Relaxed structures: Cc Cu2GeS3(010) on Fm-3m GeTe(110)

2 cells of Cu2GeS3(010) on 3 of GeTe(110), with [101] along [1-1-2]; the film is strained by −1.4% and −2.2% in the plane and +1.4% along its normal. The learned potential PET-MAD placed the film on the substrate, for up to three pairs of terminations. DFT then relaxed up to 6 Å on each side of the interface, with the rest of the substrate held and the rest of the film rigid, and the same atoms of each slab alone.

The interface (32 Cu, 49 Ge, 48 S and 33 Te atoms), relaxed in r2SCAN+rVV10:
162
Lattice="4.2036 5.9447 0 -8.4071 5.9447 0 0 0 60.48" pbc="T T F"
Te 0.003 2.885 7.881
Te -4.201 8.83 7.881
Te 0.002 8.83 7.881
Ge 0.003 0.172 8.174
Ge -4.2 6.117 8.174
Ge 0.003 6.117 8.174
Ge -2.098 3.04 9.768
Ge 2.106 3.04 9.768
Ge -2.098 8.985 9.768
Te -6.303 5.878 10.01
Te -2.099 5.878 10.01
Te 2.104 5.878 10.01
Te 0 2.919 12.211
Te -4.204 8.864 12.211
Te 0 8.864 12.211
Ge 0.002 0.193 12.294
Ge -4.202 6.138 12.294
Ge 0.002 6.138 12.294
Ge -2.102 2.972 14.247
Ge 2.102 2.972 14.247
Te -6.305 5.945 14.247
Te -2.102 5.945 14.247
Te 2.102 5.945 14.247
Ge -2.102 8.917 14.247
Ge 0 0 16.348
Te -4.204 2.972 16.348
Te 0 2.972 16.348
Ge -4.204 5.945 16.348
Ge 0 5.945 16.348
Te -4.204 8.917 16.348
Ge -2.102 2.972 18.45
Ge 2.102 2.972 18.45
Te -6.305 5.945 18.45
Te -2.102 5.945 18.45
Te 2.102 5.945 18.45
Ge -2.102 8.917 18.45
Ge 0 0 20.552
Te -4.204 2.972 20.552
Te 0 2.972 20.552
Ge -4.204 5.945 20.552
Ge 0 5.945 20.552
Te -4.204 8.917 20.552
Ge -2.102 2.972 22.654
Ge 2.102 2.972 22.654
Te -6.305 5.945 22.654
Te -2.102 5.945 22.654
Te 2.102 5.945 22.654
Ge -2.102 8.917 22.654
Te -4.198 2.982 24.629
Te -0.003 2.974 24.696
Te -4.223 8.917 24.721
Ge -0.12 0.23 24.785
Ge -4.343 6.137 24.835
Ge -0.024 6.165 24.854
Te 2.059 6.037 26.802
Te -2.073 6.023 26.868
Ge -2.095 9.231 26.893
Ge 2.061 3.252 27.022
Te -6.306 6.061 26.967
Ge -2.068 3.196 27.156
Te -4.056 9.134 28.749
Te -4.327 3.147 28.818
Ge -0.173 6.314 28.906
Ge -4.306 6.43 28.954
Te -0.139 3.107 29.182
Ge 3.461 6.415 29.713
Ge -5.418 6.959 31.308
S -0.906 6.322 31.369
Ge 1.36 6.952 31.452
S -5.709 9.189 31.485
S -3.167 3.26 31.556
Cu -1.146 4.121 31.611
S -7.59 6.171 31.576
Cu -3.723 9.964 32.009
S -4.363 6.241 33.202
Cu -2.183 6.863 33.194
Cu -4.279 3.994 33.337
S -0.082 3.243 33.432
S -2.195 9.135 33.404
Cu -0.09 0.983 33.518
Cu 2.044 3.995 33.475
S 1.981 6.234 33.488
Ge -1.217 3.852 35.222
S -1.188 6.168 35.24
Cu -5.246 6.895 35.174
Ge -3.288 9.764 35.216
S -3.34 3.272 35.265
S -7.391 6.139 35.314
Cu 0.915 6.981 35.308
S -5.392 9.141 35.321
S -0.086 3.17 37.147
S -2.187 9.114 37.147
Ge -0.151 0.863 37.208
Cu -4.26 3.96 37.185
Cu 2.045 3.96 37.185
S -4.36 6.216 37.169
S 1.946 6.216 37.169
Ge -2.252 6.807 37.208
Cu -1.131 3.933 39.012
S -7.475 6.184 39.017
S -1.17 6.184 39.017
Cu -3.233 9.877 39.012
S -3.271 3.212 39.078
Cu -5.334 6.905 39.082
Cu 0.971 6.905 39.082
S -5.373 9.157 39.078
Cu -0.061 0.984 40.905
S -0.153 3.242 40.926
Ge -4.351 3.834 40.888
Ge 1.954 3.834 40.888
S -4.294 6.141 40.949
S 2.012 6.141 40.949
Cu -2.163 6.928 40.905
S -2.255 9.186 40.926
S -3.238 3.17 42.807
Cu -1.108 3.96 42.845
S -7.512 6.216 42.829
S -1.207 6.216 42.829
S -5.34 9.114 42.807
Cu -3.209 9.905 42.845
Ge -5.405 6.807 42.869
Ge 0.9 6.807 42.869
Cu -0.08 0.961 44.743
S -0.118 3.212 44.738
Cu -4.284 3.933 44.673
Cu 2.022 3.933 44.673
S -4.322 6.184 44.678
S 1.983 6.184 44.678
Cu -2.182 6.905 44.743
S -2.22 9.157 44.738
Ge -1.198 3.834 46.549
Ge -3.3 9.779 46.549
S -3.306 3.242 46.587
S -7.446 6.141 46.61
S -1.141 6.141 46.61
Cu -5.315 6.928 46.565
Cu 0.99 6.928 46.565
S -5.408 9.186 46.587
Ge -0.142 0.86 48.522
S -0.105 3.173 48.48
Cu -4.273 3.971 48.487
Cu 2.033 3.971 48.487
S -4.361 6.232 48.502
S 1.944 6.232 48.502
Ge -2.244 6.805 48.522
S -2.207 9.117 48.48
S -7.457 6.177 50.317
S -1.152 6.177 50.317
S -3.316 3.204 50.412
Cu -1.133 3.884 50.415
S -5.418 9.149 50.412
Cu -3.235 9.829 50.415
Cu -5.254 6.848 50.514
Cu 1.051 6.848 50.514
Cu -0.488 1.233 51.672
Cu -2.59 7.178 51.672
Ge -4.661 4.209 51.804
Ge 1.644 4.209 51.804
S -0.196 3.292 52.437
S -2.297 9.236 52.437
S -4.379 6.209 52.541
S 1.926 6.209 52.541

The strained slab of Cc Cu2GeS3(010) alone (32 Cu, 16 Ge and 48 S atoms), relaxed in r2SCAN+rVV10:
96
Lattice="4.2036 5.9447 0 -8.4071 5.9447 0 0 0 34.56" pbc="T T F"
S -3.289 3.274 6.613
S -5.388 9.222 6.611
S -7.534 6.291 6.716
S -1.23 6.287 6.715
Ge -5.721 7.243 7.424
Ge 0.583 7.239 7.423
Cu -1.509 4.242 7.464
Cu -3.609 10.189 7.463
Cu -4.199 3.857 8.616
Cu 2.106 3.853 8.614
Cu -0.065 0.945 8.718
S -4.337 6.172 8.747
S 1.967 6.169 8.747
Cu -2.165 6.892 8.717
S -0.093 3.227 8.845
S -2.194 9.174 8.845
Ge -1.189 3.85 10.645
Ge -3.291 9.795 10.645
S -3.306 3.27 10.658
S -7.446 6.168 10.681
S -1.14 6.168 10.681
Cu -5.305 6.952 10.653
Cu 1.001 6.952 10.653
S -5.408 9.215 10.658
Ge -0.139 0.884 12.616
S -0.074 3.191 12.554
Cu -4.249 3.982 12.592
Cu 2.057 3.982 12.592
S -4.348 6.238 12.576
S 1.957 6.238 12.576
Ge -2.241 6.829 12.616
S -2.176 9.136 12.554
Cu -1.119 3.954 14.419
S -7.463 6.206 14.424
S -1.158 6.206 14.424
Cu -3.221 9.899 14.419
S -3.259 3.234 14.485
Cu -5.323 6.927 14.489
Cu 0.983 6.927 14.489
S -5.361 9.178 14.485
Cu -0.049 1.005 16.312
S -0.142 3.263 16.334
Ge -4.339 3.856 16.296
Ge 1.966 3.856 16.296
Cu -2.151 6.95 16.312
S -2.243 9.208 16.334
S -4.282 6.163 16.356
S 2.023 6.163 16.356
S -3.227 3.191 18.215
S -7.501 6.238 18.236
S -1.195 6.238 18.236
S -5.328 9.136 18.215
Cu -1.096 3.982 18.252
Ge -5.393 6.829 18.276
Ge 0.912 6.829 18.276
Cu -3.198 9.927 18.252
Cu -0.068 0.982 20.15
S -0.107 3.234 20.145
Cu -4.272 3.954 20.08
Cu 2.034 3.954 20.08
S -4.311 6.206 20.085
S 1.995 6.206 20.085
Cu -2.17 6.927 20.15
S -2.208 9.178 20.145
S -3.294 3.263 21.994
Ge -1.187 3.856 21.956
S -7.435 6.163 22.017
S -1.129 6.163 22.017
Cu -5.304 6.95 21.973
Cu 1.002 6.95 21.973
S -5.396 9.208 21.994
Ge -3.288 9.801 21.956
Ge -0.131 0.881 23.929
S -0.093 3.194 23.887
Cu -4.261 3.993 23.894
Cu 2.044 3.993 23.894
S -4.35 6.253 23.909
S 1.956 6.253 23.909
Ge -2.232 6.826 23.929
S -2.195 9.139 23.887
S -7.445 6.199 25.724
S -1.14 6.199 25.724
S -3.304 3.225 25.819
Cu -1.121 3.905 25.822
S -5.406 9.17 25.819
Cu -3.223 9.85 25.822
Cu -5.242 6.87 25.922
Cu 1.063 6.87 25.922
Cu -0.477 1.255 27.079
Cu -2.579 7.199 27.079
Ge -4.65 4.231 27.211
Ge 1.656 4.231 27.211
S -0.184 3.313 27.844
S -2.286 9.258 27.844
S -4.368 6.23 27.949
S 1.938 6.23 27.949
